Relaxed point defects in In4As3P (P-43m)

Each is one defect in a periodic cell, named by the atoms that it adds and removes. Nearby atoms may have rearranged, and its site needn't be the most stable one. Unless it was free, the lattice is the bulk crystal's, which may come from another functional.

Zn in place of one In atom (As18In23P6Zn, charge +1), loosely relaxed in r2SCAN+rVV10:
48
Lattice="-6.032 -6.032 6.032 -6.032 6.032 6.032 -6.032 0 -12.0639" pbc="T T T"
In -7.488 -1.423 -10.605
As -9.004 0.052 -9.05
In -10.466 -1.525 -7.544
In -7.386 1.445 -7.492
As -9.023 -3.109 -6.05
P -11.95 0.005 -6.081
As -9.011 3.034 -6.082
P -6.121 -0.048 -5.873
Zn -10.603 -4.617 -5.095
In -7.601 -1.579 -4.458
In -10.518 1.5 -4.546
In -4.654 1.544 -4.491
As -12.017 3.07 -3.071
As -11.428 -3.626 -2.975
As -15.026 -0.036 -3.015
As -9.082 -0.021 -2.968
As -3.09 0.02 -3.017
In -13.471 1.524 -1.553
In -4.558 -1.514 -1.478
In -7.55 1.504 -1.467
In -7.564 -4.498 -1.381
In -10.518 -1.6 -1.435
In -10.684 4.616 -1.412
P -12.067 -0.016 -0.053
P -6.03 0.013 -0.023
As -9.094 3.053 -0.018
As -9.02 -2.987 0.172
In -13.715 -1.279 1.453
In -10.592 1.474 1.47
In -4.551 1.472 1.472
In -7.575 4.568 1.489
In -7.459 -1.418 1.55
As -5.977 -3.012 3.011
As -12.231 -2.881 3.017
As -9.054 0.022 3.043
As -6.063 2.999 2.961
As -15.512 0.423 3.126
As -12.083 2.957 3.054
In -7.481 -4.585 4.467
In -10.615 -1.47 4.542
In -4.567 4.493 4.481
In -7.509 1.503 4.561
As -9.044 -3.076 5.963
P -12.094 -0.01 6.047
As -9.025 3.029 6.054
In -7.634 -1.33 7.252
In -10.562 1.466 7.493
P -12.043 -0.027 11.966

Zn in place of one In atom (As18In23P6Zn, atomic moments summing to 0.5 μB), relaxed in r2SCAN+rVV10:
48
Lattice="-6.032 -6.032 6.032 -6.032 6.032 6.032 -6.032 0 -12.0639" pbc="T T T"
In -7.735 1.425 -7.447
P -6.094 -0.035 -6.081
As -9.216 3.095 -6.085
As -9.012 -3.183 -6.038
In -4.546 1.407 -4.567
In -10.645 1.504 -4.593
In -7.52 -1.535 -4.538
Zn -11.437 -4.309 -4.189
As -12.137 3.203 -3.258
As -9.084 -0.004 -3.082
As -2.997 -0.032 -3.011
As -6.013 2.932 -3.033
As -12.396 -2.817 -2.777
In -13.47 1.545 -1.694
In -10.632 4.609 -1.648
In -10.545 -1.469 -1.472
In -4.561 -1.474 -1.497
In -7.522 1.413 -1.483
P -12.078 0.031 -0.073
As -9.082 3.056 -0.13
As -9.055 -3.085 -0.034
P -6.07 -0.059 0.057
P -15.849 0.734 0.735
In -1.534 -1.152 1.199
In -13.475 -1.622 1.382
In -10.574 1.49 1.403
In -7.553 4.512 1.449
In -7.547 -1.589 1.549
In -4.589 1.485 1.553
As -14.967 0.009 2.84
As -9.071 -0.008 2.989
As -12.024 3.012 2.983
As -3.132 -0.128 3.068
As -6.04 3.081 3.052
As -6.19 -3.245 3.155
In -10.534 -1.572 4.538
In -13.481 1.49 4.506
In -7.531 1.49 4.523
In -4.688 -1.649 4.581
In -7.294 -5.135 4.854
As -8.992 -3.227 5.965
P -12.053 -0.054 5.991
P -6.082 -0.043 6.023
As -9.065 3.039 6.014
In -7.67 -1.495 7.42
In -10.64 1.549 7.496
As -9.077 0.063 8.954
In -10.722 -1.142 10.637

Zn in place of one In atom (As36In47P12Zn, charge -1), relaxed in r2SCAN+rVV10:
96
Lattice="6.032 12.0639 6.032 6.032 6.032 -12.0639 -6.032 12.0639 -6.032" pbc="T T T"
As 0.005 15.09 -15.072
In 1.52 16.662 -13.591
As 3.037 9.052 -12.057
P 0.002 12.062 -12.06
As -3.012 15.078 -12.057
As 3.006 15.089 -12.076
P -0.002 18.089 -12.075
As 3.018 21.109 -12.078
In 1.488 13.553 -10.575
In -1.477 16.618 -10.573
In 4.545 16.612 -10.588
In 1.481 19.577 -10.597
In 4.545 22.637 -10.589
In 4.603 10.538 -10.542
As 6.138 8.947 -9.141
As 3.029 12.049 -9.059
As 3.034 6.033 -9.04
As 0.007 9.046 -9.044
As -3.007 12.066 -9.031
As -0.011 15.068 -9.032
As 6.037 15.081 -9.05
As 3.009 18.093 -9.047
As 0.001 21.101 -9.046
As 6.034 21.111 -9.044
As 3.02 24.125 -9.046
In 4.601 7.551 -7.557
In 7.486 10.537 -7.563
In 1.49 10.587 -7.509
In 4.552 13.539 -7.523
In -1.524 13.584 -7.464
In 1.474 16.609 -7.51
In 7.526 16.614 -7.515
In 4.547 19.576 -7.515
In 1.482 22.643 -7.515
In 7.526 22.64 -7.507
In 4.556 25.617 -7.517
P 0.005 6.03 -6.031
As 3.031 9.035 -6.044
As -3.007 9.059 -6.027
P -0.012 12.057 -6.034
P 6.044 12.052 -6.045
As 3.017 15.07 -6.031
As 9.068 15.093 -6.021
P -0.013 18.084 -6.019
P 6.041 18.098 -6.027
As 3.015 21.107 -6.026
P -5.945 12.142 -5.945
As -3.11 14.978 -5.927
In 4.554 10.576 -4.559
Zn -4.573 13.525 -4.573
In 1.467 13.545 -4.551
In 7.524 13.546 -4.563
In -1.531 16.568 -4.579
In 4.549 16.611 -4.551
In 10.625 16.654 -4.567
In 1.489 7.521 -4.545
In -1.526 10.63 -4.511
In 1.47 19.578 -4.54
In 7.533 19.584 -4.545
In 4.546 22.649 -4.539
As -3.116 12.164 -3.115
As 0.006 3.02 -2.997
As -3.014 6.034 -3.014
As 3.004 6.017 -3.002
As -0.011 9.057 -3.024
As 3.017 12.061 -3.022
As -0.016 15.076 -3.014
As 6.038 15.075 -3.018
As -3.01 18.084 -3.01
As 3.018 18.093 -3.012
As 0.013 21.126 -2.996
In -1.476 7.518 -1.476
In 4.542 7.507 -1.48
In 1.477 10.58 -1.486
In -1.53 13.512 -1.529
In 4.55 13.544 -1.485
In 1.475 16.604 -1.488
In 7.527 16.617 -1.488
In -1.485 19.582 -1.487
In 4.548 19.586 -1.477
In 1.522 4.506 -1.43
In 1.468 22.688 -1.439
P 0.001 6.019 0.001
As 3.015 9.05 0.006
P -0.011 12.07 -0.011
P 6.037 12.066 0.008
As 3.019 15.079 0.002
P 0.003 18.096 0.003
In 1.485 7.503 1.484
In 4.55 10.583 1.495
In 1.482 13.542 1.482
In 7.52 13.552 1.5
In 4.558 16.608 1.492
In 1.485 19.592 1.484
As 3.03 12.078 3.031
In 4.594 13.526 4.593

One interstitial H atom (As18HIn24P6, charge +1), loosely relaxed in r2SCAN+rVV10:
49
Lattice="-6.032 -6.032 6.032 -6.032 6.032 6.032 -6.032 0 -12.0639" pbc="T T T"
In -7.525 1.442 -7.499
As -8.99 -2.952 -6.095
P -6.005 0.024 -6.03
As -9.041 3.004 -6.031
H -11.41 -5.515 -5.389
In -7.472 -1.44 -4.549
In -10.577 1.485 -4.543
In -4.539 1.509 -4.543
In -10.2 -4.141 -4.166
As -12.127 -2.952 -2.957
As -6.044 -3.019 -3.015
As -15.075 -0.002 -3.017
As -9.052 -0.006 -3.02
As -3.038 -0.015 -3.037
As -12.066 3.006 -3.01
As -6.042 3.016 -3.015
In -4.564 -1.485 -1.492
In -13.519 1.445 -1.481
In -7.523 1.481 -1.49
In -10.608 4.542 -1.463
In -10.576 -1.443 -1.438
As -9.04 -3.018 -0.008
P -12.05 0.021 0.035
P -6.042 -0.009 -0.021
As -9.055 3.012 -0.013
In -4.562 1.461 1.447
In -13.526 -1.489 1.458
In -7.517 -1.478 1.471
In -10.564 1.505 1.506
In -7.532 4.54 1.473
As -6.03 -3.01 3.006
As -9.05 -0.013 3.011
As -3.029 0.002 3.005
As -6.054 2.972 2.97
As -15.032 -0.043 3.065
In -7.574 -4.506 4.487
In -10.582 -1.487 4.54
In -4.587 -1.45 4.538
In -7.527 1.474 4.537
In -4.508 4.448 4.457
In -13.5 1.472 4.596
P -6.224 5.807 5.834
As -9.055 -3.016 6.034
P -6.033 0.024 6.031
As -9.093 2.974 6.01
P -12.051 -0.029 6.053
In -7.524 -1.452 7.475
In -10.597 1.465 7.523
In -7.607 4.454 7.552

One interstitial H atom (As18HIn24P6, charge -1), relaxed in r2SCAN+rVV10:
49
Lattice="-6.032 -6.032 6.032 -6.032 6.032 6.032 -6.032 0 -12.0639" pbc="T T T"
In -7.474 1.453 -7.566
As -9.044 -2.958 -6.038
P -6.017 -0.004 -6.033
As -9.04 2.875 -6.033
In -10.487 -4.653 -4.647
In -7.514 -1.45 -4.544
In -10.613 1.45 -4.513
In -4.585 1.514 -4.528
In -13.554 4.515 -4.538
As -12.011 -3.059 -3.072
As -6.036 -3.017 -3.019
As -9.042 -0.001 -2.987
As -3.031 0 -3.045
As -12.098 2.982 -2.978
In -10.582 -1.515 -1.498
In -4.548 -1.468 -1.485
In -7.485 1.519 -1.504
In -10.591 4.506 -1.456
In -13.627 1.4 -1.415
In -16.398 -1.296 -1.287
As -9.047 -3.016 0.018
H -15.115 -0.096 -0.012
P -12.003 0.004 -0.01
P -6.03 0.02 -0.001
P -0.087 0.007 0.004
As -9.014 3.013 0.028
In -13.715 -1.35 1.329
In -7.513 -1.47 1.481
In -10.552 1.482 1.494
In -4.583 1.525 1.508
In -7.466 4.522 1.526
As -12.143 -2.937 2.938
As -6.024 -3.017 3.011
As -9.026 0.009 3.035
As -3.022 0 2.981
As -15.099 -0.004 3.101
As -5.919 3.116 3.112
In -7.551 -4.544 4.526
In -10.611 -1.495 4.51
In -4.548 -1.449 4.539
In -7.465 1.528 4.515
In -13.543 1.49 4.575
As -9.08 -3.019 6.003
P -12.066 -0.01 6.028
P -6.046 -0.003 6.023
As -9.049 3.013 6.005
In -7.494 -1.532 7.482
In -10.585 1.488 7.479
As -9.016 0.004 8.946

One interstitial Mg atom (As18In24MgP6), relaxed in r2SCAN+rVV10:
49
Lattice="-6.032 -6.032 6.032 -6.032 6.032 6.032 -6.032 0 -12.0639" pbc="T T T"
As -9.006 -0.04 -9.043
In -7.476 1.603 -7.645
In -10.574 -1.482 -7.469
P -5.848 0.244 -6.255
P -12.054 0.022 -6.029
As -8.998 2.999 -6
As -9.101 -2.971 -5.86
In -10.857 -4.825 -4.847
In -7.245 -1.253 -4.822
In -13.456 -1.476 -4.53
In -10.529 1.423 -4.517
As -11.868 -2.984 -3.074
As -3.085 -0.023 -3.118
Mg -9.023 -3.03 -3.027
As -6.197 -2.983 -2.992
As -9.031 -0.173 -3.029
As -12.027 3.015 -3.018
As -14.986 -0.02 -2.935
In -10.497 4.623 -1.58
In -4.615 -1.481 -1.521
In -7.537 1.425 -1.537
In -13.598 1.626 -1.409
In -10.809 -1.266 -1.242
As -8.954 -2.975 -0.192
As -9.063 3.005 -0.055
P -6.011 0.024 -0.025
P -12.207 0.236 0.188
In -10.495 -4.405 1.386
In -7.489 -1.477 1.42
In -13.594 -1.408 1.548
In -4.499 1.425 1.457
In -7.534 4.415 1.545
In -10.589 1.601 1.581
As -12.072 -3.017 2.992
As -6.021 -3.021 3.008
As -9.06 -0.036 2.989
As -15.065 0.211 2.997
As -6.019 2.874 3.009
In -7.552 -4.617 4.441
In -4.499 4.415 4.471
In -10.476 -1.614 4.552
In -7.539 1.427 4.559
In -13.24 1.198 4.812
P -6.239 5.726 5.767
As -9.144 2.942 5.986
As -8.929 -3.089 6.062
P -11.828 -0.307 6.273
In -7.59 4.418 7.489
In -10.524 1.417 7.606

One interstitial Mg atom (As18In24MgP6, charge +1, atomic moments summing to 0.5 μB), relaxed in r2SCAN+rVV10:
49
Lattice="-6.032 -6.032 6.032 -6.032 6.032 6.032 -6.032 0 -12.0639" pbc="T T T"
As -9.015 -0.034 -9.048
In -7.497 1.558 -7.606
In -10.585 -1.478 -7.495
P -5.89 0.162 -6.202
As -9.012 2.997 -6.009
As -9.083 -2.988 -5.919
In -10.794 -4.76 -4.776
In -7.306 -1.298 -4.761
In -13.482 -1.474 -4.551
In -10.552 1.433 -4.542
As -11.926 -2.995 -3.056
As -3.056 -0.024 -3.092
Mg -9.028 -3.036 -3.029
As -6.139 -2.995 -3.002
As -9.033 -0.123 -3.028
As -15.01 -0.024 -2.964
As -12.034 3.006 -3.026
As -6.03 3.006 -3.032
In -10.518 4.576 -1.557
In -4.585 -1.475 -1.504
In -7.513 1.434 -1.514
In -13.58 1.574 -1.445
In -10.756 -1.301 -1.297
As -8.98 -2.989 -0.138
P -6.008 0.013 -0.016
As -9.05 2.999 -0.047
P -12.172 0.164 0.142
In -10.517 -4.458 1.42
In -7.48 -1.477 1.44
In -13.574 -1.454 1.529
In -4.511 1.442 1.468
In -10.568 1.559 1.548
In -7.525 4.448 1.523
As -6.019 -3.028 3.006
As -9.05 -0.033 2.991
As -15.064 0.141 3.001
As -6.018 2.918 3.007
In -7.545 -4.59 4.466
In -10.492 -1.584 4.543
In -7.527 1.442 4.545
In -4.506 4.446 4.489
In -13.305 1.268 4.753
P -6.172 5.82 5.847
P -6.024 0.012 6.023
As -9.106 2.963 5.987
As -8.962 -3.071 6.057
P -11.891 -0.213 6.192
In -7.57 4.449 7.497
In -10.524 1.444 7.578

One interstitial Mg atom (As36In48MgP12, charge +2), relaxed in r2SCAN+rVV10:
97
Lattice="6.032 12.0639 6.032 6.032 6.032 -12.0639 -6.032 12.0639 -6.032" pbc="T T T"
In 1.347 19.585 -16.617
In 4.542 13.531 -13.55
In 1.434 16.571 -13.509
In 4.553 25.635 -13.539
In 4.553 19.582 -13.416
As 3.009 9.057 -12.06
P 0.003 12.073 -12.072
As 3.039 15.089 -12.07
P -0.002 18.119 -12.071
P 6.018 24.126 -12.064
P 6.027 12.067 -12.047
P 6.055 18.08 -12.034
As 3 21.134 -12.036
In 4.52 10.593 -10.581
In 1.492 13.55 -10.61
In -1.489 16.624 -10.608
In 4.55 16.611 -10.561
In 1.48 19.577 -10.568
In 7.523 19.591 -10.559
In 4.552 22.656 -10.558
In 7.509 25.596 -10.576
As 0.035 15.114 -9.089
As 6.029 27.148 -9.068
As 3.008 6.042 -9.047
As 6.002 9.076 -9.028
As 3.005 12.085 -9.04
As 9.029 12.095 -9.029
As 6.043 15.086 -9.042
As 3.023 18.101 -9.047
As 0.014 21.119 -9.046
As 6.034 21.116 -9.043
As 3.018 24.139 -9.046
In -1.487 13.56 -7.681
In 4.523 7.523 -7.516
In 1.501 10.56 -7.54
In 7.514 10.589 -7.512
In 4.573 13.545 -7.526
In 1.491 16.63 -7.521
In 7.517 16.627 -7.508
In 4.556 19.585 -7.515
In 10.555 19.593 -7.52
In 1.492 22.658 -7.516
In 7.513 22.651 -7.517
In 4.551 25.619 -7.52
As 3.058 15.111 -6.063
P 0.022 18.132 -6.054
P 12.031 18.083 -6.052
As 3.021 3.022 -6.043
As 3.011 9.057 -6.014
P -0.023 12.091 -6.008
P 6.038 12.066 -6.03
As -3.018 15.086 -6.047
As 9.042 15.082 -6.031
P 6.04 18.111 -6.029
As 3.023 21.116 -6.043
In 1.49 7.495 -4.559
In 4.573 10.577 -4.555
In -1.481 16.753 -4.554
In 1.495 19.609 -4.55
In 4.558 22.645 -4.576
In -1.488 10.42 -4.545
Mg -1.504 13.572 -4.529
In 1.647 13.56 -4.545
In 7.518 13.552 -4.548
In 4.579 16.626 -4.547
In 10.554 16.617 -4.545
In 7.514 19.596 -4.545
As 2.99 24.103 -3.054
As 3.034 6.032 -3.014
As 0.037 9.013 -2.987
As 3.056 12.039 -2.988
As -3.014 12.057 -3.019
As 0.014 15.085 -3.016
As 6.041 15.082 -3.017
As 3.014 18.093 -3.036
As -0.002 21.116 -3.019
As 6.015 21.119 -3.011
In 1.43 4.599 -1.534
In 4.548 7.544 -1.495
In 1.49 10.585 -1.474
In 4.576 13.56 -1.478
In 7.516 16.618 -1.489
In 4.555 19.559 -1.494
In 1.471 22.651 -1.49
In 1.534 16.662 -1.434
As 3.023 9.053 0.002
P 6.037 12.063 0.001
As 3.022 15.066 0.004
P 6.033 18.09 -0.001
As 2.987 21.077 -0.035
In 1.478 7.54 1.474
In 4.551 10.593 1.482
In 7.513 13.563 1.457
In 4.549 16.619 1.481
As 3.017 12.061 3.017
As 6.029 15.066 3.012
As 3.017 18.09 3.013

One interstitial B atom (As18BIn24P6, charge +3), relaxed in r2SCAN+rVV10:
49
Lattice="-6.032 -6.032 6.032 -6.032 6.032 6.032 -6.032 0 -12.0639" pbc="T T T"
As -9.066 -0.044 -8.995
In -7.588 1.55 -7.539
P -5.952 0.174 -6.133
P -12.082 0.025 -5.955
As -9.06 3.055 -6.004
As -8.872 -3.187 -5.755
In -10.911 -4.613 -4.617
In -7.436 -1.171 -4.617
In -10.579 1.53 -4.532
As -12.109 -2.987 -3.023
As -15.055 0.039 -2.956
As -3.105 -0.042 -3.048
As -9.041 0.058 -3.015
As -12.07 3.088 -3.043
In -10.457 -1.583 -1.57
In -13.407 1.435 -1.481
In -7.521 1.524 -1.477
In -10.621 4.578 -1.471
In -4.577 -1.425 -1.404
P -11.917 -0.086 -0.11
P -6.098 0.003 0.018
As -9.035 3.091 -0.028
As -9.004 -2.988 0.072
In -13.436 -1.471 1.382
In -10.538 1.439 1.376
In -10.59 -4.46 1.532
In -1.585 -1.51 1.46
In -4.565 1.446 1.498
In -7.507 -1.45 1.579
In -7.512 4.516 1.555
B -14.065 1.992 1.97
As -14.886 0.287 2.823
As -12.351 2.824 2.82
As -9.067 0.045 3.043
As -6.02 2.98 3.036
As -6.062 -3.059 3.097
As -12.081 -2.958 3.052
In -7.624 -4.587 4.558
In -10.545 -1.489 4.57
In -4.662 -1.427 4.575
In -7.502 1.484 4.567
In -13.477 1.413 4.869
P -6.145 5.921 5.944
As -9.126 2.964 6.007
As -9.062 -3.036 6.073
P -11.976 -0.089 6.166
In -7.566 -1.456 7.533
In -10.573 1.495 7.601
In -10.562 -1.497 10.556

One interstitial B atom (As18BIn24P6, charge +1), loosely relaxed in r2SCAN+rVV10:
49
Lattice="-6.032 -6.032 6.032 -6.032 6.032 6.032 -6.032 0 -12.0639" pbc="T T T"
As -9.039 -0.05 -9.034
In -7.519 1.491 -7.562
In -10.521 -1.55 -7.446
P -5.995 0.063 -6.078
As -9.071 2.973 -6.068
P -12.041 -0.038 -6.026
As -8.894 -3.147 -5.89
In -7.509 -1.323 -4.553
In -10.585 1.464 -4.556
In -4.501 1.477 -4.553
In -10.712 -4.54 -4.539
As -12.031 3.072 -3.084
As -12.073 -2.941 -2.975
As -3.036 -0.052 -3.024
As -9.096 0.028 -2.955
As -5.984 2.968 -2.989
In -13.528 1.514 -1.637
In -16.606 -1.472 -1.485
In -4.623 -1.544 -1.542
In -7.495 1.471 -1.469
In -10.543 4.611 -1.543
In -7.53 -4.55 -1.353
In -10.681 -1.377 -1.355
As -8.996 3.079 -0.054
As -9.067 -2.955 0.03
P -6.035 -0.036 -0.005
P -0.033 -0.007 -0.037
P -12.265 0.198 0.211
In -1.524 -1.484 1.42
In -13.553 -1.654 1.499
In -7.481 -1.484 1.527
In -4.54 1.431 1.485
B -13.558 1.519 1.491
In -10.419 1.522 1.483
In -7.481 4.534 1.514
As -14.951 0.11 2.886
As -12.211 2.886 2.873
As -5.998 2.987 3.021
As -6.004 -3.026 3.051
As -9.019 -0.019 3.051
In -7.55 -4.56 4.522
In -10.587 -1.476 4.568
In -7.476 1.468 4.562
As -9.064 -3.043 6.03
As -9.075 3 5.981
P -12.048 -0.008 6.075
In -7.528 -1.498 7.487
In -10.569 1.504 7.521
As -9.053 -0.017 9.014

One interstitial B atom (As18BIn24P6, charge -1), loosely relaxed in r2SCAN+rVV10:
49
Lattice="-6.032 -6.032 6.032 -6.032 6.032 6.032 -6.032 0 -12.0639" pbc="T T T"
In -10.357 -1.728 -7.502
In -7.561 1.431 -7.521
P -6.13 -0.046 -5.969
As -9.021 3.009 -6.045
As -8.896 -3.32 -5.827
In -10.565 1.443 -4.668
In -4.586 1.428 -4.536
In -7.575 -1.523 -4.43
In -10.758 -4.458 -4.348
As -11.959 3.155 -3.24
As -3.016 -0.096 -3.096
As -9.189 -0.024 -2.963
As -12.195 -2.875 -2.876
As -6.097 -2.982 -2.847
As -5.996 2.861 -2.844
In -13.657 1.393 -2.509
In -7.731 -4.55 -1.502
In -4.522 -1.443 -1.416
In -7.598 1.377 -1.404
In -10.85 -1.252 -1.268
In -10.641 4.481 -1.341
In -15.737 -0.605 -0.899
B -14.026 0.933 -0.362
As -9.214 -2.954 0.01
P -6.059 -0.035 0.08
As -9.107 2.913 0.103
P -12.441 0.114 0.349
In -7.573 -1.526 1.505
In -10.699 1.489 1.643
In -4.625 1.501 1.588
In -7.422 4.372 1.553
In -13.581 -1.713 1.738
As -5.99 -3.04 2.956
As -2.989 -0.088 2.973
As -15.244 -0.087 3.066
As -9.07 -0.025 3.053
As -5.766 3.197 3.213
In -7.508 -4.602 4.398
In -7.337 1.463 4.394
In -10.588 -1.491 4.625
As -9.07 -3.186 5.946
P -5.917 -0.15 5.918
P -12.254 -0.04 5.938
As -8.97 2.956 5.923
P -5.998 -5.889 5.997
In -10.726 1.519 7.248
In -7.498 -1.613 7.3
In -7.487 4.617 7.326
As -9.363 -0.269 8.528

One interstitial B atom (As18BIn24P6, charge -3), loosely relaxed in r2SCAN+rVV10:
49
Lattice="-6.032 -6.032 6.032 -6.032 6.032 6.032 -6.032 0 -12.0639" pbc="T T T"
In -7.594 -1.575 -10.466
In -7.351 1.456 -7.617
In -10.582 4.501 -7.476
In -10.611 -1.393 -7.352
As -8.384 -2.483 -6.675
As -8.952 2.963 -6.105
P -12.123 0.035 -5.895
P -5.971 0.082 -5.917
In -10.544 -4.747 -4.58
In -13.537 -1.641 -4.488
In -7.388 -1.502 -4.456
In -10.46 1.503 -4.534
As -11.834 -3.026 -3.027
As -8.944 -0.02 -3.018
As -3.06 -0.009 -3.003
As -12.06 2.907 -2.971
In -12.866 0.59 -1.891
In -4.66 -1.533 -1.511
In -7.465 1.546 -1.544
In -10.7 4.408 -1.259
In -10.629 -1.118 -1.248
As -8.958 -2.945 -0.1
P -6.051 0.01 0.011
As -9.047 2.886 0.081
B -14.717 1.862 0.348
P -13.219 0.831 0.607
In -10.567 0.891 1.011
In -10.451 -4.435 1.423
In -4.548 1.496 1.451
In -7.572 4.506 1.511
In -13.754 -1.456 1.601
In -7.491 -1.518 1.552
As -11.882 2.821 2.89
As -12.011 -2.931 2.959
As -9.032 0.008 3.046
As -3.062 0.049 3.023
As -6.047 2.984 3.034
As -5.969 -3.026 3.104
As -15.264 -0.152 3.276
In -13.532 1.457 4.459
In -7.487 -4.637 4.553
In -10.561 -1.449 4.579
In -7.523 1.474 4.607
As -9.032 -3.063 5.984
As -9.105 3.012 6.043
P -12.115 -0.031 6.065
P -6.12 5.879 6.079
In -10.602 1.454 7.522
As -9.1 -0.1 9.001

One interstitial B atom (As18BIn24P6, charge -2, atomic moments summing to 0.5 μB), loosely relaxed in r2SCAN+rVV10:
49
Lattice="-6.032 -6.032 6.032 -6.032 6.032 6.032 -6.032 0 -12.0639" pbc="T T T"
In -10.383 -1.695 -7.51
In -7.56 1.418 -7.506
P -12.028 -5.889 -6.055
P -11.943 -0.123 -6.105
P -6.102 -0.03 -5.962
As -9.021 3.025 -6.042
As -8.88 -3.304 -5.908
In -10.593 1.525 -4.609
In -4.554 1.479 -4.558
In -7.56 -1.532 -4.47
In -10.709 -4.445 -4.374
As -3.021 -0.094 -3.108
As -12.078 3.115 -3.136
As -9.15 -0.007 -3.013
As -12.179 -2.922 -2.883
As -6.099 -2.964 -2.838
As -5.983 2.874 -2.838
In -13.402 0.89 -2.556
In -7.736 -4.533 -1.473
In -4.52 -1.437 -1.404
In -10.982 -1.08 -1.385
In -7.583 1.366 -1.418
In -10.66 4.489 -1.379
In -15.739 -0.592 -0.899
B -14.026 0.935 -0.361
As -9.276 -2.881 -0.077
P -6.055 -0.026 0.094
As -9.102 2.925 0.072
P -12.469 0.164 0.433
In -7.604 -1.549 1.467
In -7.417 4.386 1.524
In -4.615 1.532 1.573
In -10.674 1.522 1.666
In -13.591 -1.707 1.755
As -6.011 -3.025 2.961
As -3.004 -0.065 2.973
As -15.228 -0.074 3.073
As -9.066 -0.034 3.053
As -5.789 3.196 3.205
In -7.504 -4.624 4.395
In -7.339 1.449 4.409
In -10.597 -1.469 4.642
As -9.051 -3.176 5.923
As -8.955 2.974 5.946
P -12.228 0.016 5.968
In -7.49 -1.609 7.334
In -10.647 1.524 7.343
In -7.46 4.621 7.372
As -9.556 -0.501 8.516

One interstitial B atom (As18BIn24P6, atomic moments summing to 0.6 μB), loosely relaxed in r2SCAN+rVV10:
49
Lattice="-6.032 -6.032 6.032 -6.032 6.032 6.032 -6.032 0 -12.0639" pbc="T T T"
In -10.418 -1.703 -7.533
In -7.557 1.42 -7.524
P -12.038 -5.91 -6.048
P -6.118 -0.028 -5.964
As -9.023 2.995 -6.037
As -8.878 -3.305 -5.884
In -10.571 1.429 -4.647
In -4.588 1.453 -4.524
In -10.742 -4.479 -4.362
In -7.535 -1.532 -4.442
As -11.942 3.118 -3.152
As -3.026 -0.094 -3.095
As -9.154 -0.032 -2.98
As -12.19 -2.898 -2.904
As -6.004 2.907 -2.869
As -6.082 -2.996 -2.849
In -13.742 1.434 -2.524
In -7.718 -4.543 -1.492
In -4.514 -1.444 -1.408
In -7.573 1.39 -1.422
In -10.818 -1.293 -1.333
In -10.601 4.51 -1.294
In -15.802 -0.678 -0.923
B -14.096 0.872 -0.275
As -9.21 -2.944 0.014
P -6.05 -0.025 0.074
As -9.071 2.92 0.1
P -12.399 0.134 0.267
In -7.57 -1.506 1.5
In -10.679 1.509 1.623
In -4.627 1.5 1.594
In -7.415 4.383 1.568
In -13.596 -1.677 1.702
As -6.021 -3.055 2.96
As -2.987 -0.094 2.979
As -9.066 -0.009 3.044
As -15.233 -0.08 3.07
As -5.757 3.203 3.222
In -7.529 -4.62 4.416
In -7.35 1.481 4.4
In -10.583 -1.476 4.613
As -9.086 -3.182 5.949
P -5.936 -0.136 5.928
P -12.25 -0.044 5.943
As -8.968 2.956 5.949
In -10.748 1.528 7.247
In -7.497 -1.625 7.29
In -7.468 4.58 7.374
As -9.367 -0.273 8.553

One interstitial B atom (As18BIn24P6, charge +2, atomic moments summing to 0.5 μB), loosely relaxed in r2SCAN+rVV10:
49
Lattice="-6.032 -6.032 6.032 -6.032 6.032 6.032 -6.032 0 -12.0639" pbc="T T T"
As -9.082 -0.051 -8.982
In -7.581 1.544 -7.543
In -10.615 -1.487 -7.388
P -5.947 0.164 -6.135
P -12.088 0.031 -5.965
As -9.063 3.043 -6.004
As -8.876 -3.181 -5.775
In -10.877 -4.62 -4.623
In -7.433 -1.187 -4.632
In -10.606 1.533 -4.521
As -12.102 -2.99 -3.033
As -3.11 -0.051 -3.018
As -15.063 0.04 -2.958
As -9.037 0.061 -3.023
As -12.071 3.099 -3.022
In -10.457 -1.578 -1.569
In -4.679 -1.488 -1.478
In -13.42 1.445 -1.48
In -7.53 1.528 -1.458
In -10.548 4.659 -1.546
P -11.929 -0.086 -0.106
P -6.095 0.009 0.02
As -9.059 3.098 -0.032
As -8.992 -2.991 0.071
In -13.442 -1.485 1.391
In -10.55 1.446 1.385
In -10.574 -4.481 1.526
In -1.591 -1.505 1.469
In -4.569 1.439 1.508
In -7.5 -1.438 1.586
In -7.531 4.516 1.556
B -14.013 1.962 1.937
As -14.881 0.262 2.818
As -12.318 2.849 2.838
As -12.077 -2.979 3.049
As -6.031 2.981 3.042
As -6.04 -3.024 3.111
As -9.079 0.042 3.051
In -7.611 -4.574 4.544
In -4.535 4.534 4.531
In -10.558 -1.495 4.577
In -7.524 1.495 4.583
In -13.472 1.412 4.836
P -6.15 5.927 5.948
As -9.149 3.002 6
As -9.065 -3.04 6.077
P -11.988 -0.083 6.171
In -7.565 -1.448 7.529
In -10.576 1.512 7.598
